Relaxed point defects in CuHf15Sr16O45F3 (P1)

Each is one defect in a periodic cell, named by the atoms that it adds and removes. Nearby atoms may have rearranged, and its site needn't be the most stable one. Unless it was free, the lattice is the bulk crystal's, which may come from another functional.

O in place of one Cu atom (F3Hf15O46Sr16, charge +3), loosely relaxed in r2SCAN:
80
Lattice="-11.5391 0.0032 0.0011 -5.7671 -5.807 -8.1725 -5.7687 -5.8241 8.1854" pbc="T T T"
Hf -8.655 -5.808 -8.146
Sr -5.774 -5.634 -6.173
O -14.792 -5.978 -6.127
O -9.034 -5.87 -6.107
Sr -11.585 -5.662 -6.103
F -13.244 -4.244 -4.473
O -18.511 -7.1 -4.403
O -12.779 -7.044 -4.308
O -7.402 -4.2 -4.339
Hf -14.494 -5.906 -4.075
Hf -8.552 -5.906 -4.102
Hf -5.775 -2.911 -4.085
O -9.883 -7.479 -3.857
O -16.027 -4.526 -3.861
O -15.698 -7.477 -3.716
F -10.222 -4.666 -3.729
O -17.772 -8.7 -2.056
O -8.274 -5.793 -2.05
O -14.055 -5.668 -2.064
Sr -14.438 -3.008 -2.072
O -6.135 -2.849 -2.057
Sr -14.364 -8.853 -1.979
Sr -8.791 -8.853 -2.025
O -11.822 -8.648 -2.043
Sr -11.531 -5.959 -2.034
Sr -17.272 -5.838 -2.024
Sr -8.681 -3.092 -2.029
F -11.982 -2.791 -1.934
O -15.766 -7.406 -0.284
O -10.24 -4.502 -0.326
O -4.454 -4.484 -0.252
O -9.954 -1.618 -0.309
O -4.165 -1.601 -0.287
O -21.771 -10.334 -0.249
Hf -17.365 -8.705 -0.161
O -9.937 -7.414 -0.225
O -16.03 -10.272 -0.119
Hf -11.509 -8.73 -0.003
Hf -14.421 -5.803 -0.014
Hf -8.65 -5.815 -0.008
Hf -5.762 -2.886 -0.021
Hf -8.655 -0.012 0.001
Hf -11.511 -2.913 0.12
O -13.103 -10.046 0.248
O -12.854 -7.146 0.221
O -7.355 -4.209 0.209
O -7.034 -1.269 0.237
O -18.597 -7.136 0.335
O -13.094 -4.232 0.308
O -12.831 -1.317 0.309
O -18.87 -10.017 0.381
Sr -14.233 -8.59 1.983
O -14.794 -5.934 2.039
Sr -11.546 -5.77 2.006
Sr -5.782 -5.613 1.981
O -5.47 -2.967 2.036
Sr -8.547 -2.805 1.998
Sr -2.914 -2.768 1.973
O -11.228 -8.755 2.051
Sr -8.615 -8.533 2.082
O -9.003 -5.826 2.056
O -11.083 -3.023 2.078
O -16.777 -8.494 2.43
O -17.005 -8.22 3.745
O -7.052 -6.958 3.696
O -12.9 -7.142 3.828
O -13.159 -4.18 3.755
O -7.444 -4.129 3.886
Hf -14.359 -5.704 4.029
Hf -8.705 -5.766 4.126
Hf -11.515 -2.915 4.071
Hf -5.778 -2.906 4.082
O -15.934 -7.532 4.313
O -9.939 -7.436 4.344
O -16.073 -4.587 4.308
O -10.322 -4.567 4.422
Sr -17.304 -5.964 6.149
O -14.125 -5.779 6.093
Sr -11.526 -6.004 6.181
O -8.315 -5.756 6.157

O in place of one Cu atom (F3Hf15O46Sr16, charge -1), loosely relaxed in r2SCAN:
80
Lattice="-11.5391 0.0032 0.0011 -5.7671 -5.807 -8.1725 -5.7687 -5.8241 8.1854" pbc="T T T"
Sr -5.789 -5.618 -6.165
O -14.797 -5.94 -6.115
O -9.115 -5.758 -6.134
Sr -11.62 -5.419 -6.002
O -7.042 -7.089 -4.492
F -13.274 -4.245 -4.398
O -7.38 -4.203 -4.406
O -12.796 -7.029 -4.324
Hf -14.524 -5.921 -4.052
Hf -8.578 -5.876 -4.123
O -9.92 -7.431 -3.872
F -10.311 -4.7 -3.774
O -16.039 -4.541 -3.82
O -15.72 -7.475 -3.741
O -17.843 -8.534 -2.097
O -14.014 -5.652 -2.067
O -8.326 -5.734 -2.08
Sr -14.43 -3.016 -2.124
O -6.155 -2.879 -2.05
Sr -20.32 -8.912 -2.049
Sr -14.426 -8.928 -2.024
O -11.867 -8.648 -2.042
Sr -11.52 -6.021 -2.049
Sr -17.319 -5.909 -1.997
Sr -8.712 -3.131 -1.934
F -12.004 -2.786 -1.908
O -16.037 -10.325 -0.35
O -15.735 -7.396 -0.381
O -10.319 -4.518 -0.351
O -21.836 -10.386 -0.276
O -9.954 -7.427 -0.291
O -16.016 -4.515 -0.287
O -4.162 -1.658 -0.269
O -9.971 -1.634 -0.283
Hf -17.349 -8.725 -0.048
Hf -11.533 -8.74 0.011
Hf -14.437 -5.822 -0.02
Hf -8.687 -5.822 0.017
Hf -5.788 -2.94 0.011
Hf -8.662 -0.01 -0.001
Hf -2.932 -0.026 -0.003
Hf -11.542 -2.914 0.137
O -13.135 -10.049 0.248
O -12.83 -7.126 0.199
O -7.455 -4.158 0.174
O -18.97 -10.006 0.259
O -7.093 -7.07 0.273
O -13.148 -4.201 0.322
O -7.051 -1.286 0.27
O -1.309 -1.306 0.325
O -16.966 -8.757 1.862
Sr -14.528 -8.722 1.936
O -11.142 -8.796 2.041
O -14.726 -5.959 2.025
O -9.123 -5.775 2.024
Sr -11.624 -5.699 2.014
O -5.489 -3.052 2.037
Sr -8.563 -2.808 2.037
Sr -2.961 -2.848 2.046
O -11.098 -3.012 2.075
Sr -8.474 -8.501 2.162
Sr -17.262 -6.092 2.22
O -7.255 -7.032 3.78
O -13.201 -4.171 3.76
O -12.583 -6.943 3.88
O -7.485 -4.1 3.923
Hf -11.557 -8.7 4.08
Hf -14.394 -5.873 4.098
Hf -8.696 -5.806 4.097
Hf -11.595 -2.963 4.123
Hf -5.783 -2.939 4.072
O -14.936 -7.878 4.171
O -16.117 -7.06 4.322
O -9.929 -7.476 4.394
O -4.455 -4.447 4.353
O -10.377 -4.535 4.463
Sr -17.357 -6.003 6.108
Sr -11.526 -6.047 6.147
O -14.066 -5.759 6.137
O -8.329 -5.765 6.163

O in place of one Cu atom (F3Hf15O46Sr16, charge -3), loosely relaxed in r2SCAN:
80
Lattice="-11.5391 0.0032 0.0011 -5.7671 -5.807 -8.1725 -5.7687 -5.8241 8.1854" pbc="T T T"
Sr -17.152 -5.704 -6.332
O -9.175 -5.772 -6.166
O -14.594 -5.719 -6.107
Sr -11.73 -5.452 -6.101
O -18.518 -7.082 -4.606
O -7.509 -4.189 -4.354
O -12.749 -7.015 -4.318
Hf -8.57 -5.979 -4.216
F -13.282 -4.164 -4.242
Hf -14.507 -5.917 -4.106
Hf -5.815 -2.964 -4.111
O -15.648 -7.538 -3.97
O -9.877 -7.546 -3.951
O -16.102 -4.61 -3.858
F -10.317 -4.77 -3.803
Sr -8.93 -3.169 -2.381
O -11.916 -8.597 -2.069
O -17.723 -8.358 -2.138
O -8.347 -5.898 -2.136
O -14.075 -5.697 -2.092
Sr -14.396 -3.033 -2.089
O -6.152 -2.98 -2.078
Sr -14.486 -8.939 -2.048
Sr -8.712 -8.711 -2.01
Sr -11.585 -6.007 -2.035
Sr -17.337 -5.872 -1.963
F -11.883 -2.791 -1.935
O -10.265 -4.456 -0.477
O -16.045 -10.337 -0.406
O -10.264 -10.316 -0.314
O -15.759 -7.381 -0.311
O -10.032 -7.378 -0.28
O -4.467 -4.485 -0.287
O -4.188 -1.676 -0.289
Hf -17.385 -8.774 -0.086
Hf -11.566 -8.765 -0.03
Hf -14.448 -5.833 -0.012
Hf -8.706 -5.796 -0.006
Hf -5.846 -2.951 -0.02
Hf -2.924 -0.05 -0.004
O -7.477 -4.173 0.138
O -13.161 -10.068 0.223
O -12.858 -7.143 0.198
O -13.123 -4.214 0.158
Hf -11.502 -2.929 0.166
O -7.04 -1.26 0.182
O -18.981 -9.945 0.327
O -7.133 -7.087 0.258
O -10.065 -1.531 0.333
O -1.363 -1.375 0.309
O -16.974 -8.816 1.822
O -11.217 -8.828 2.029
O -14.609 -5.756 1.995
O -9.181 -5.813 2.002
Sr -14.557 -3.052 1.973
O -5.566 -3.037 2.02
Sr -8.594 -2.724 1.99
Sr -14.557 -8.662 2.075
Sr -8.527 -8.593 2.116
Sr -11.764 -5.777 2.084
O -11.144 -3.296 2.078
Sr -17.099 -6.321 2.258
O -13.22 -4.143 3.719
O -7.222 -7.021 3.816
O -15.567 -7.413 3.872
O -7.533 -4.104 3.94
O -12.755 -7.087 3.966
Hf -8.729 -5.815 4.029
Hf -11.618 -3.001 4.089
Hf -5.81 -2.967 4.055
O -9.966 -7.517 4.329
Hf -14.404 -5.871 4.396
O -4.546 -4.573 4.356
O -10.38 -4.566 4.492
Sr -17.394 -6.198 5.818
Sr -11.373 -6.143 6.142
O -8.393 -5.839 6.132
O -13.484 -5.088 6.143
O -15.109 -6.738 6.207
Hf -14.409 -5.822 7.9

O in place of one Cu atom (F3Hf15O46Sr16, charge +2, atomic moments summing to 0.9 μB), loosely relaxed in r2SCAN:
80
Lattice="-11.5391 0.0032 0.0011 -5.7671 -5.807 -8.1725 -5.7687 -5.8241 8.1854" pbc="T T T"
Hf -8.662 -5.798 -8.149
Sr -5.781 -5.634 -6.176
O -14.807 -5.98 -6.128
O -9.039 -5.877 -6.104
Sr -11.579 -5.618 -6.097
F -13.24 -4.246 -4.49
O -18.506 -7.083 -4.411
O -12.767 -7.026 -4.317
O -7.409 -4.196 -4.326
Hf -14.491 -5.906 -4.077
Hf -8.55 -5.918 -4.097
Hf -5.775 -2.9 -4.077
O -9.867 -7.507 -3.857
O -16.013 -4.508 -3.856
O -15.703 -7.462 -3.712
F -10.239 -4.722 -3.709
O -14.041 -5.648 -2.072
Sr -14.419 -2.981 -2.103
O -6.149 -2.851 -2.051
Sr -20.33 -8.866 -2.018
Sr -14.381 -8.871 -1.988
O -17.794 -8.629 -2.03
O -11.832 -8.628 -2.043
Sr -11.535 -5.977 -2.016
Sr -17.274 -5.841 -2.026
O -8.272 -5.8 -2.042
Sr -8.691 -3.116 -2.04
F -11.957 -2.8 -1.939
O -21.786 -10.348 -0.267
O -15.768 -7.387 -0.312
O -10.247 -4.499 -0.341
O -4.449 -4.474 -0.277
O -9.946 -1.628 -0.31
O -4.165 -1.603 -0.286
O -9.934 -7.422 -0.226
O -16.047 -10.273 -0.136
Hf -17.364 -8.688 -0.129
Hf -11.507 -8.741 -0.007
Hf -14.43 -5.795 -0.022
Hf -8.658 -5.811 0.013
Hf -5.764 -2.896 -0.01
Hf -8.66 -0.01 0.001
Hf -11.509 -2.914 0.125
O -12.85 -7.136 0.218
O -7.359 -4.21 0.215
O -13.111 -10.037 0.265
O -13.093 -4.226 0.302
O -12.832 -1.314 0.29
O -7.033 -1.266 0.251
O -18.886 -10.006 0.381
O -18.607 -7.13 0.396
Sr -14.191 -8.567 1.999
O -14.784 -5.897 2.031
O -9.071 -5.765 2.043
Sr -11.564 -5.748 2.02
O -5.462 -2.994 2.04
Sr -8.556 -2.805 1.998
Sr -2.916 -2.771 1.972
O -11.233 -8.764 2.053
Sr -8.594 -8.49 2.13
Sr -5.808 -5.672 2.074
O -11.099 -3.015 2.085
O -16.677 -8.588 2.291
O -16.847 -8.334 3.653
O -12.876 -7.115 3.821
O -7.15 -6.937 3.799
O -13.197 -4.152 3.775
O -7.474 -4.078 3.892
Hf -14.37 -5.71 4.035
Hf -8.694 -5.755 4.107
Hf -11.524 -2.922 4.097
Hf -5.784 -2.906 4.082
O -15.727 -7.641 4.204
O -16.109 -4.624 4.316
O -9.976 -7.412 4.357
O -10.366 -4.538 4.464
Sr -17.34 -6.051 6.066
O -14.113 -5.773 6.098
Sr -11.514 -6.006 6.181
O -8.341 -5.717 6.172

O in place of one Hf atom (CuF3Hf14O46Sr16, charge -4), loosely relaxed in r2SCAN:
80
Lattice="-11.5391 0.0032 0.0011 -5.7671 -5.807 -8.1725 -5.7687 -5.8241 8.1854" pbc="T T T"
Sr -17.191 -6.142 -6.425
O -14.705 -5.994 -6.088
O -9.025 -5.875 -6.116
Sr -11.576 -5.613 -6.068
O -18.463 -6.977 -4.369
F -13.328 -4.169 -4.415
O -7.504 -4.075 -4.258
O -12.693 -6.899 -4.19
Hf -11.53 -8.638 -4.053
Hf -8.517 -5.853 -4.096
Hf -5.782 -2.902 -4.081
Hf -17.311 -8.739 -4.005
Hf -14.501 -5.914 -4.048
O -9.801 -7.471 -3.886
O -4.496 -4.518 -3.825
F -10.242 -4.718 -3.683
O -15.677 -7.443 -3.622
F -11.837 -3.103 -2.207
Sr -14.222 -2.874 -2.194
Sr -20.283 -8.846 -2.024
O -17.789 -8.527 -1.969
O -11.81 -8.541 -2.014
Sr -17.245 -5.967 -2
O -8.215 -5.874 -2.047
O -14.114 -5.607 -2.041
Sr -8.928 -3.138 -1.987
O -6.176 -2.826 -2.046
Sr -14.37 -8.873 -1.944
Sr -11.613 -5.68 -1.85
O -16.086 -10.354 -0.443
O -4.155 -1.626 -0.378
O -15.653 -7.442 -0.308
O -10.076 -4.635 -0.253
O -9.73 -1.529 -0.311
O -21.824 -10.392 -0.223
O -4.742 -4.683 -0.163
O -9.823 -7.539 -0.126
Hf -20.111 -11.597 -0.013
Hf -14.427 -11.611 -0.009
Hf -11.541 -8.749 0.038
Hf -8.6 -5.857 0.002
Hf -14.472 -5.765 0.023
O -13.934 -3.763 0.044
Hf -5.748 -2.891 -0.02
Hf -17.266 -8.728 0.051
O -1.34 -1.14 0.095
O -13.234 -9.914 0.245
O -12.74 -4.583 0.162
O -6.922 -1.185 0.246
O -12.828 -7.152 0.285
O -7.372 -4.167 0.258
O -18.921 -9.914 0.454
O -18.461 -7.071 0.452
Sr -8.9 -2.884 1.686
O -16.61 -9.091 1.939
Sr -11.492 -5.521 2.009
O -11.211 -8.806 2.078
Sr -14.292 -8.484 2.09
Sr -8.645 -8.473 2.087
O -14.769 -5.83 2.069
O -8.981 -5.83 2.077
Sr -5.811 -5.489 2.081
O -5.374 -2.884 2.054
Sr -2.755 -2.654 2.097
O -11.199 -2.867 2.241
Cu -17.245 -8.124 3.391
O -12.721 -6.99 3.812
O -7.448 -4.018 3.794
O -13.206 -4.068 3.861
O -7.085 -6.976 3.97
Hf -14.423 -5.788 4.142
Hf -8.617 -5.722 4.113
O -9.919 -7.42 4.346
O -10.322 -4.541 4.428
O -4.538 -4.509 4.364
O -15.52 -7.385 4.501
Sr -11.47 -6.04 6.12
O -8.286 -5.645 6.122
Sr -17.246 -6.431 6.236
O -13.929 -5.536 6.16

O in place of one Hf atom (CuF3Hf14O46Sr16, charge -6), loosely relaxed in r2SCAN:
80
Lattice="-11.5391 0.0032 0.0011 -5.7671 -5.807 -8.1725 -5.7687 -5.8241 8.1854" pbc="T T T"
Sr -11.489 -5.678 -6.071
Sr -5.786 -5.625 -6.128
O -8.911 -6.078 -6.049
O -14.919 -5.738 -5.771
O -12.626 -6.893 -4.273
O -7.441 -4.251 -4.274
F -13.305 -4.195 -4.277
O -18.465 -7.136 -4.147
Hf -8.529 -6.01 -4.011
Hf -5.771 -2.964 -3.987
Hf -14.41 -6.043 -3.943
Hf -11.557 -8.766 -3.786
F -10.207 -4.712 -3.726
O -9.86 -7.49 -3.644
O -4.51 -4.532 -3.636
O -15.679 -7.491 -3.483
Sr -8.733 -3.141 -2.19
Sr -14.359 -3.023 -2.158
O -10.9 -9.743 -2.045
Sr -14.599 -9.129 -1.95
O -17.56 -8.873 -1.995
O -12.511 -8.061 -2.034
Sr -11.535 -5.874 -1.952
O -8.3 -5.734 -1.983
O -14.026 -5.491 -1.955
O -6.203 -2.881 -1.961
Sr -17.223 -5.987 -1.88
F -11.976 -3.337 -1.869
Sr -20.123 -8.993 -1.836
O -10.099 -1.915 -0.686
O -15.991 -10.522 -0.269
Hf -11.567 -8.827 -0.279
O -15.608 -7.477 -0.342
O -9.914 -7.488 -0.271
O -3.918 -1.892 -0.199
O -10.288 -4.693 -0.057
O -16.03 -4.617 -0.051
Hf -14.349 -5.868 0.042
Hf -2.858 -0.159 0.022
Hf -17.233 -8.788 0.1
Hf -8.597 -5.858 0.092
Hf -5.77 -2.905 0.121
Sr -8.653 -0.286 0.148
O -13.191 -10.06 0.226
O -18.428 -7.067 0.179
Hf -11.448 -2.999 0.241
O -12.681 -1.317 0.2
O -6.499 -1.107 0.176
O -10.312 -10.252 0.331
O -7.328 -4.267 0.274
O -12.748 -7.1 0.364
O -18.826 -9.868 0.473
O -13.092 -4.249 0.484
O -16.491 -9.123 1.95
Sr -8.897 -8.941 2.003
O -14.736 -6.076 2.026
Sr -14.158 -8.557 2.067
O -8.901 -6.172 2.098
Sr -11.481 -5.94 2.099
Sr -5.755 -5.498 2.085
Sr -3 -2.995 2.131
O -5.491 -2.893 2.137
O -11.068 -2.719 2.141
O -11.394 -8.737 2.177
Cu -17.379 -8.209 3.251
O -12.968 -4.257 3.664
O -15.845 -4.44 3.849
O -12.774 -7.131 3.926
O -7.25 -4.357 4.033
Hf -8.584 -5.912 4.106
Hf -14.404 -5.849 4.106
Hf -11.438 -3.013 4.116
O -18.626 -7.211 4.156
O -9.974 -7.478 4.424
O -15.593 -7.403 4.448
O -10.202 -4.618 4.354
Sr -17.235 -6.266 6.044
O -13.963 -5.561 6.02
Sr -11.558 -5.99 6.165
O -8.347 -5.915 6.191

Sr in place of one F atom (CuF2Hf15O45Sr17, charge +1), loosely relaxed in r2SCAN:
80
Lattice="-11.5391 0.0032 0.0011 -5.7671 -5.807 -8.1725 -5.7687 -5.8241 8.1854" pbc="T T T"
Sr -11.547 -5.811 -6.239
O -14.805 -5.92 -6.112
Sr -5.748 -5.766 -6.12
O -9.006 -5.724 -6.088
O -18.578 -7.168 -4.407
O -12.843 -7.083 -4.318
O -7.409 -4.24 -4.238
Hf -8.55 -5.951 -4.065
Hf -14.444 -5.824 -4.068
Hf -5.805 -2.932 -4.084
Hf -11.57 -8.71 -4.05
Sr -11.798 -3.079 -4.045
O -15.749 -7.466 -3.775
O -9.973 -7.4 -3.838
O -4.54 -4.555 -3.806
F -10.121 -4.636 -3.471
Sr -14.49 -8.908 -2.049
Sr -20.23 -8.829 -2.001
O -17.728 -8.697 -2.027
O -11.942 -8.616 -2.026
Sr -11.619 -6.064 -1.961
Sr -17.246 -6.013 -2.024
O -8.232 -5.911 -2.031
O -14.124 -5.735 -2.003
Sr -3.163 -3.096 -2
Sr -8.648 -2.999 -2
O -6.079 -2.801 -2.037
F -12.249 -2.627 -1.793
O -15.765 -7.419 -0.389
O -10.289 -4.476 -0.45
O -15.968 -10.356 -0.326
O -21.734 -10.28 -0.286
O -10.048 -1.569 -0.273
O -10.023 -7.4 -0.235
O -4.52 -4.513 -0.234
O -4.236 -1.623 -0.167
Hf -20.203 -11.618 0.026
Hf -11.541 -8.768 -0.018
Hf -17.306 -8.741 0.021
Hf -14.483 -5.881 0.03
Hf -8.721 -5.813 -0.033
Hf -5.824 -2.914 -0.005
Hf -2.885 -0.098 -0.019
O -13.026 -10.201 0.129
O -7.445 -4.18 0.211
Hf -11.552 -2.943 0.177
O -7.125 -1.333 0.24
O -12.926 -7.223 0.316
O -7.115 -7.147 0.315
O -13.102 -4.319 0.345
O -18.876 -10.057 0.365
O -12.918 -1.422 0.486
Sr -14.136 -9.022 1.927
O -16.689 -8.935 1.944
O -11.31 -8.889 2.043
Sr -8.715 -8.553 1.993
O -9.089 -5.76 2.006
Sr -6.123 -5.446 1.976
O -14.911 -5.775 2.091
Sr -11.625 -5.776 2.097
O -11.089 -3.066 2.09
O -5.528 -2.951 2.058
Sr -2.943 -2.936 2.052
Sr -8.612 -2.756 2.103
Cu -15.964 -7.318 2.646
O -7.136 -6.965 3.602
O -12.868 -7.142 3.838
O -13.135 -4.224 3.78
O -7.436 -4.16 3.894
Hf -8.691 -5.854 4.083
Hf -11.535 -2.985 4.144
Hf -14.422 -5.802 4.184
O -9.981 -7.467 4.269
O -10.297 -4.564 4.445
O -4.472 -4.448 4.426
O -15.692 -7.329 4.637
Sr -17.29 -5.909 6.118
O -8.321 -5.94 6.137
Sr -11.51 -5.946 6.163
O -13.993 -5.658 6.185

Sr in place of one F atom (CuF2Hf15O45Sr17, charge +3), loosely relaxed in r2SCAN:
80
Lattice="-11.5391 0.0032 0.0011 -5.7671 -5.807 -8.1725 -5.7687 -5.8241 8.1854" pbc="T T T"
Sr -11.447 -5.914 -6.404
Sr -5.747 -5.729 -6.206
O -8.961 -5.749 -6.113
O -14.689 -5.865 -6.049
O -18.5 -7.096 -4.372
O -12.645 -6.73 -4.251
O -7.369 -4.223 -4.288
Hf -11.547 -8.666 -4.068
Hf -8.53 -5.914 -4.09
Sr -12.205 -3.491 -4.109
Hf -14.547 -6.008 -4.001
O -9.877 -7.448 -3.873
O -15.849 -4.432 -3.888
O -15.674 -7.521 -3.706
F -10.206 -4.624 -3.558
O -11.923 -8.597 -2.056
O -13.999 -5.482 -2.066
Sr -14.484 -9.026 -2.002
Sr -20.227 -8.843 -2.033
O -17.722 -8.683 -2.031
Sr -17.313 -5.972 -1.954
O -8.273 -5.815 -2.049
Sr -8.663 -3.01 -2.007
O -6.013 -2.905 -2.047
Sr -11.535 -6.078 -1.9
Sr -3.201 -2.973 -1.9
F -12.2 -2.827 -1.873
O -15.726 -7.413 -0.385
O -10.263 -4.465 -0.38
O -15.994 -10.357 -0.328
O -10.227 -10.298 -0.228
O -9.972 -7.425 -0.232
O -4.491 -4.502 -0.167
O -10.045 -1.556 -0.208
O -4.27 -1.58 -0.13
Hf -20.196 -11.608 0.011
Hf -11.552 -8.759 -0.045
Hf -17.302 -8.739 0.012
Hf -14.454 -5.848 0.049
Hf -8.692 -5.801 -0.036
Hf -5.839 -2.933 -0.009
Hf -2.879 -0.062 -0.023
O -13.077 -10.13 0.112
O -7.146 -1.354 0.142
O -12.868 -7.16 0.231
O -7.403 -4.217 0.233
Hf -11.559 -2.945 0.175
O -7.08 -7.119 0.281
O -18.888 -10.036 0.39
O -13.113 -4.289 0.438
O -12.905 -1.397 0.364
Sr -8.814 -8.461 1.839
Sr -14.162 -8.844 1.902
O -16.811 -8.997 1.982
O -11.336 -8.816 2.02
O -9.073 -5.777 2.001
Sr -5.976 -5.525 2.014
Sr -8.636 -2.861 1.999
O -14.893 -6.024 2.084
Sr -11.619 -5.769 2.112
O -11.109 -3.005 2.103
O -5.586 -2.861 2.052
Sr -2.952 -2.859 2.061
Cu -16.209 -7.671 3.121
O -7.219 -7.176 3.624
O -13.17 -4.204 3.785
O -12.872 -7.138 3.908
O -7.427 -4.137 3.872
Hf -11.558 -8.735 4.083
Hf -8.673 -5.858 4.062
Hf -11.579 -3.008 4.14
Hf -14.452 -5.811 4.151
O -10.011 -7.413 4.276
O -4.515 -4.446 4.304
O -10.297 -4.561 4.407
O -15.726 -7.266 4.821
Sr -11.537 -5.956 6.117
Sr -17.3 -5.942 6.146
O -8.327 -5.932 6.123
O -14.027 -5.588 6.179

Sr in place of one F atom (CuF2Hf15O45Sr17, charge -1), loosely relaxed in r2SCAN:
80
Lattice="-11.5391 0.0032 0.0011 -5.7671 -5.807 -8.1725 -5.7687 -5.8241 8.1854" pbc="T T T"
Sr -11.505 -5.794 -6.162
O -14.752 -5.96 -6.072
O -8.959 -5.815 -6.126
Sr -5.755 -5.774 -6.131
O -18.547 -7.171 -4.485
F -13.386 -4.177 -4.296
O -12.731 -6.979 -4.231
O -7.25 -4.368 -4.199
Hf -11.555 -8.686 -4.036
Hf -14.512 -5.983 -4.018
Hf -8.612 -5.933 -3.992
Hf -5.749 -2.974 -4.035
O -15.685 -7.573 -3.868
O -9.864 -7.523 -3.824
O -16.011 -4.581 -3.765
Sr -20.221 -8.946 -2.013
Sr -14.453 -8.898 -1.981
O -11.843 -8.672 -2.003
O -17.711 -8.55 -2.029
O -14.191 -5.873 -2.014
O -8.24 -5.911 -2.009
Sr -14.546 -3.152 -1.98
O -6.025 -2.853 -2.008
Sr -17.242 -5.977 -1.933
Sr -11.658 -6.02 -1.859
Sr -8.579 -2.996 -1.925
F -12.131 -2.511 -1.915
O -16.023 -10.426 -0.471
O -10.216 -4.481 -0.385
O -15.762 -7.454 -0.35
O -21.793 -10.352 -0.181
O -16.025 -4.525 -0.154
O -13.051 -4.275 -0.207
O -4.14 -1.677 -0.217
O -9.975 -7.429 -0.14
O -9.977 -1.639 -0.139
Hf -17.324 -8.815 -0.033
Hf -11.538 -8.773 0.037
Hf -8.68 -5.836 0.003
Hf -5.761 -2.906 0.031
Hf -2.89 -0.081 -0.031
Hf -8.647 -0.018 0.01
Hf -11.562 -2.963 0.1
O -13.095 -10.124 0.191
Hf -14.442 -5.854 0.179
O -7.386 -4.189 0.22
O -7.043 -1.298 0.205
O -18.952 -10.013 0.346
O -12.86 -7.21 0.291
O -18.622 -7.147 0.362
O -12.854 -1.373 0.388
O -16.708 -9.166 1.83
Cu -15.942 -7.275 1.799
O -9.026 -5.689 2.031
O -13.956 -5.191 2.027
Sr -8.744 -2.86 2.044
Sr -14.129 -9.099 2.143
O -11.259 -8.881 2.089
Sr -8.637 -8.525 2.054
Sr -11.592 -5.841 2.139
Sr -6.184 -5.4 2.124
O -11.293 -3.197 2.057
O -5.515 -2.858 2.076
Sr -2.849 -2.822 2.131
O -7.225 -7.04 3.617
O -12.866 -7.22 3.887
O -7.483 -4.086 3.915
Hf -14.531 -5.901 3.954
Sr -17.118 -8.711 4.066
Hf -8.688 -5.837 4.15
O -4.582 -4.549 4.23
O -13.222 -4.186 4.182
Hf -11.632 -3.014 4.155
O -9.958 -7.466 4.306
O -10.355 -4.608 4.402
O -15.59 -7.282 4.947
Sr -11.648 -5.992 6.074
O -8.226 -5.847 6.136
Sr -17.197 -5.895 6.162
O -14.086 -5.656 6.224

Sr in place of one F atom (CuF2Hf15O45Sr17, charge +2, atomic moments summing to 0.4 μB), loosely relaxed in r2SCAN:
80
Lattice="-11.5391 0.0032 0.0011 -5.7671 -5.807 -8.1725 -5.7687 -5.8241 8.1854" pbc="T T T"
Hf -14.432 -5.791 -8.149
Sr -11.503 -5.835 -6.288
Sr -5.743 -5.768 -6.159
O -14.77 -5.901 -6.085
O -8.981 -5.736 -6.095
O -18.524 -7.136 -4.392
O -12.75 -6.957 -4.274
O -7.412 -4.24 -4.216
Hf -8.538 -5.963 -4.07
Sr -11.81 -3.09 -4.059
Hf -5.813 -2.927 -4.082
Hf -11.563 -8.697 -4.049
Hf -14.497 -5.895 -4.031
O -9.911 -7.46 -3.859
O -15.689 -7.471 -3.757
O -4.495 -4.529 -3.802
F -10.183 -4.7 -3.533
Sr -14.48 -8.962 -2.017
Sr -20.233 -8.839 -1.996
O -17.727 -8.688 -2.026
O -11.923 -8.615 -2.027
Sr -17.293 -5.983 -1.997
O -8.267 -5.904 -2.034
O -14.044 -5.598 -2.022
Sr -8.656 -2.993 -2.011
Sr -3.183 -3.039 -1.974
O -6.074 -2.811 -2.035
Sr -11.579 -6.08 -1.932
F -12.254 -2.717 -1.802
O -15.758 -7.396 -0.432
O -10.278 -4.466 -0.448
O -21.734 -10.278 -0.259
O -15.96 -10.349 -0.329
O -10.017 -7.404 -0.206
O -4.505 -4.494 -0.229
O -10.056 -1.559 -0.249
O -4.256 -1.605 -0.154
Hf -11.546 -8.768 -0.016
Hf -17.298 -8.726 0.016
Hf -14.474 -5.864 0.023
Hf -8.724 -5.802 -0.029
Hf -5.833 -2.917 -0.004
Hf -2.881 -0.102 -0.024
O -13.025 -10.204 0.112
O -7.437 -4.189 0.206
Hf -11.555 -2.953 0.187
O -7.131 -1.334 0.229
O -12.93 -7.223 0.288
O -7.11 -7.137 0.311
O -18.866 -10.053 0.371
O -13.089 -4.327 0.398
O -12.921 -1.432 0.454
O -16.695 -8.959 1.946
Sr -14.124 -9.041 1.935
Sr -8.748 -8.511 1.948
O -11.334 -8.883 2.046
O -9.097 -5.739 2.005
Sr -6.129 -5.446 2.002
O -14.903 -5.788 2.082
Sr -11.64 -5.788 2.107
O -11.084 -3.048 2.105
O -5.557 -2.932 2.06
Sr -2.958 -2.944 2.059
Sr -8.613 -2.781 2.071
Cu -15.953 -7.334 2.589
O -7.195 -7.022 3.568
O -13.145 -4.223 3.806
O -12.889 -7.148 3.858
O -7.444 -4.142 3.898
Hf -8.7 -5.847 4.081
Hf -11.552 -2.995 4.149
Hf -14.449 -5.815 4.183
O -10 -7.451 4.262
O -4.501 -4.467 4.404
O -10.299 -4.558 4.457
O -15.737 -7.353 4.602
O -8.312 -5.963 6.129
Sr -17.281 -5.914 6.146
Sr -11.534 -5.941 6.162
O -14.032 -5.671 6.185
